Relaxed structures: R32 Ni3Se2(10-11) on P41212 TeO2(101)

5 cells of Ni3Se2(10-11) on 2 of TeO2(101), with [11-2-3] along [10-1]; the film is strained by +1.5% and −3.8% in the plane and +1.3% along its normal. The learned potential PET-MAD placed the film on the substrate, for up to three pairs of terminations. DFT then relaxed up to 6 Å on each side of the interface, with the rest of the substrate held and the rest of the film rigid, and the same atoms of each slab alone.

The interface (45 Ni, 80 O, 30 Se and 40 Te atoms), relaxed in r2SCAN+rVV10:
195
Lattice="0 8.9761 0 -9.5518 0 0 0 0 44.8" pbc="T T F"
O -5.684 0.232 6.503
O -0.908 0.232 6.503
Te -4.819 7.467 6.605
Te -0.043 7.467 6.605
O -8.831 5.413 6.746
O -4.055 5.413 6.746
O -5.524 2.971 7.004
O -0.748 2.971 7.004
Te -6.876 1.696 7.334
Te -2.1 1.696 7.334
O -6.179 6.709 7.683
O -1.404 6.709 7.683
O -8.517 8.15 8.092
O -3.741 8.15 8.092
Te -9.382 4.393 8.228
Te -4.606 4.393 8.228
O -7.988 3.124 8.484
O -3.212 3.124 8.484
O -6.44 1.051 9.071
O -1.664 1.051 9.071
O -7.931 5.573 9.376
O -3.155 5.573 9.376
Te -7.28 7.318 9.366
Te -2.504 7.318 9.366
Te -4.866 1.395 10.515
Te -0.091 1.395 10.515
O -5.422 3.183 10.727
O -0.646 3.183 10.727
O -8.893 7.744 10.676
O -4.117 7.744 10.676
O -5.924 5.796 11.234
O -1.148 5.796 11.234
Te -7.055 4.29 11.536
Te -2.279 4.29 11.536
O -6.008 0.507 11.739
O -1.233 0.507 11.739
O -8.396 1.86 12.159
O -3.62 1.86 12.159
Te -9.443 7.053 12.362
Te -4.667 7.053 12.362
O -8.319 5.567 12.65
O -3.543 5.567 12.65
O -6.507 3.693 13.238
O -1.731 3.693 13.238
O -7.82 8.14 13.173
O -3.044 8.14 13.173
Te -7.273 0.957 13.373
Te -2.497 0.957 13.373
Te -4.885 3.952 14.569
Te -0.109 3.952 14.569
O -8.895 1.215 14.704
O -4.119 1.215 14.704
O -5.432 5.744 14.77
O -0.656 5.744 14.77
O -5.931 8.317 15.293
O -1.155 8.317 15.293
Te -7.055 6.831 15.58
Te -2.279 6.831 15.58
O -6.008 3.049 15.783
O -1.233 3.049 15.783
O -8.396 4.401 16.203
O -3.62 4.401 16.203
Te -9.443 0.618 16.406
Te -4.667 0.618 16.406
O -8.319 8.109 16.693
O -3.543 8.109 16.693
O -7.82 1.705 17.217
O -3.044 1.705 17.217
O -6.507 6.234 17.282
O -1.731 6.234 17.282
Te -7.273 3.498 17.417
Te -2.497 3.498 17.417
Te -4.885 6.493 18.613
Te -0.109 6.493 18.613
O -8.895 3.756 18.748
O -4.119 3.756 18.748
O -5.432 8.285 18.813
O -0.656 8.285 18.813
O -5.931 1.882 19.337
O -1.155 1.882 19.337
Te -7.055 0.396 19.624
Te -2.279 0.396 19.624
O -6.008 5.59 19.827
O -1.233 5.59 19.827
O -8.396 6.942 20.247
O -3.62 6.942 20.247
Te -9.421 3.169 20.478
Te -4.675 3.17 20.467
O -8.331 1.648 20.758
O -3.533 1.68 20.76
O -7.796 4.225 21.294
O -3.089 4.294 21.331
O -1.738 8.68 21.306
O -6.498 8.774 21.33
Te -7.271 6.027 21.465
Te -2.467 6.069 21.453
Te -4.839 0.144 22.604
Te -0.103 0.079 22.587
O -0.8 1.801 22.678
O -5.425 1.902 22.824
O -8.899 6.334 22.794
O -3.987 6.555 22.915
O -0.834 4.259 23.335
O -5.685 4.55 23.349
Te -2.21 2.993 23.757
O -5.989 8.196 23.883
O -1.263 8.152 23.863
Te -6.707 3.135 24.147
O -3.629 0.651 24.239
O -8.546 0.667 24.267
Te -9.442 5.646 24.474
Te -4.516 5.783 24.552
O -3.076 4.598 24.73
O -8.079 4.444 24.938
O -8.033 7.035 25.265
Te -7.285 8.715 25.32
O -1.561 2.26 25.359
Te -2.333 8.887 25.385
O -3.205 7.174 25.612
O -5.687 3.067 25.686
Se -8.578 2.171 27.517
Ni -1.406 2.258 27.464
Ni -5.318 3.778 27.54
Se -4.699 0.336 27.554
Ni -7.08 0.368 27.632
Se -2.949 3.971 27.618
Se -6.664 5.673 27.585
Ni -3.316 7.369 27.65
Se -0.847 7.399 27.61
Ni -8.961 5.649 27.814
Ni -9.473 0.325 28.561
Ni -3.751 2.102 28.642
Ni -5.685 7.488 28.621
Ni -7.609 3.868 28.727
Ni -1.848 5.66 28.717
Se -1.822 1.145 29.65
Ni -7.646 1.656 29.726
Se -5.674 2.916 29.741
Ni -1.914 3.431 29.703
Ni -5.725 5.224 29.69
Se -7.587 8.325 29.736
Ni -3.791 8.833 29.703
Se -9.526 4.69 29.832
Se -3.783 6.531 29.756
Ni -9.528 7.058 29.78
Ni -7.142 0.33 31.83
Se -4.768 0.384 31.772
Ni -1.418 2.112 31.815
Se -8.602 2.17 31.792
Ni -5.236 3.924 31.832
Se -2.867 3.96 31.783
Se -6.679 5.763 31.775
Ni -3.332 7.519 31.841
Se -0.97 7.576 31.797
Ni -9.055 5.726 31.86
Ni -9.501 0.352 32.889
Ni -3.77 2.147 32.889
Ni -7.59 3.943 32.889
Ni -1.859 5.738 32.889
Ni -5.68 7.533 32.889
Ni -7.63 1.684 33.943
Ni -1.899 3.479 33.943
Ni -5.719 5.274 33.943
Ni -9.54 7.069 33.943
Ni -3.809 8.865 33.943
Se -1.862 1.157 33.958
Se -5.683 2.952 33.958
Se -9.504 4.747 33.958
Se -3.773 6.542 33.958
Se -7.593 8.338 33.958
Ni -7.161 0.293 36.04
Se -4.771 0.435 36.002
Ni -1.43 2.088 36.04
Se -8.592 2.23 36.002
Ni -5.251 3.883 36.04
Se -2.861 4.025 36.002
Ni -9.071 5.678 36.04
Se -6.682 5.82 36.002
Ni -3.34 7.473 36.04
Se -0.951 7.616 36.002
Ni -9.473 0.416 37.149
Ni -3.742 2.211 37.149
Ni -7.563 4.006 37.149
Ni -1.832 5.801 37.149
Ni -5.652 7.597 37.149
Ni -7.468 1.74 37.996
Ni -1.737 3.535 37.996
Ni -5.557 5.331 37.996
Ni -9.378 7.126 37.996
Ni -3.647 8.921 37.996
Se -1.822 1.279 38.302
Se -5.643 3.074 38.302
Se -9.464 4.869 38.302
Se -3.733 6.664 38.302
Se -7.553 8.46 38.302

The strained slab of R32 Ni3Se2(10-11) alone (45 Ni and 30 Se atoms), relaxed in r2SCAN+rVV10:
75
Lattice="0 8.9761 0 -9.5518 0 0 0 0 24" pbc="T T F"
Se -4.657 0.277 6.595
Se -8.477 2.072 6.595
Se -2.746 3.867 6.595
Se -6.567 5.663 6.595
Se -0.836 7.458 6.596
Ni -6.967 0.343 6.88
Ni -1.236 2.139 6.88
Ni -5.057 3.934 6.88
Ni -8.878 5.729 6.88
Ni -3.147 7.524 6.88
Ni -9.427 0.278 7.755
Ni -3.696 2.073 7.755
Ni -7.516 3.868 7.755
Ni -1.786 5.663 7.755
Ni -5.606 7.459 7.755
Se -1.811 1.105 8.88
Ni -7.606 1.657 8.851
Se -5.631 2.901 8.88
Ni -1.875 3.452 8.851
Se -9.452 4.696 8.88
Ni -5.696 5.247 8.851
Se -3.721 6.491 8.88
Ni -9.517 7.042 8.851
Se -7.542 8.286 8.88
Ni -3.786 8.838 8.851
Se -4.758 0.361 10.91
Se -8.579 2.156 10.91
Se -2.848 3.951 10.91
Se -6.668 5.747 10.91
Se -0.937 7.542 10.91
Ni -7.129 0.313 10.967
Ni -1.398 2.108 10.967
Ni -5.218 3.903 10.967
Ni -9.039 5.699 10.967
Ni -3.308 7.494 10.967
Ni -9.477 0.329 12.021
Ni -3.746 2.124 12.021
Ni -7.567 3.92 12.021
Ni -1.836 5.715 12.021
Ni -5.657 7.51 12.021
Se -1.839 1.134 13.09
Ni -7.606 1.661 13.075
Se -5.659 2.929 13.09
Ni -1.875 3.456 13.075
Se -9.48 4.724 13.09
Ni -5.696 5.251 13.075
Se -3.749 6.519 13.09
Ni -9.517 7.046 13.075
Se -7.57 8.314 13.09
Ni -3.785 8.841 13.075
Se -4.748 0.411 15.134
Se -8.569 2.207 15.134
Se -2.837 4.002 15.134
Se -6.658 5.797 15.134
Se -0.927 7.592 15.134
Ni -7.138 0.269 15.172
Ni -1.406 2.065 15.172
Ni -5.227 3.86 15.172
Ni -9.048 5.655 15.172
Ni -3.317 7.45 15.172
Ni -9.45 0.393 16.281
Ni -3.719 2.188 16.281
Ni -7.539 3.983 16.281
Ni -1.808 5.778 16.281
Ni -5.629 7.574 16.281
Ni -7.444 1.717 17.128
Ni -1.713 3.512 17.128
Ni -5.534 5.308 17.128
Ni -9.355 7.103 17.128
Ni -3.623 8.898 17.128
Se -1.799 1.256 17.434
Se -5.62 3.051 17.434
Se -9.44 4.846 17.434
Se -3.709 6.641 17.434
Se -7.53 8.437 17.434
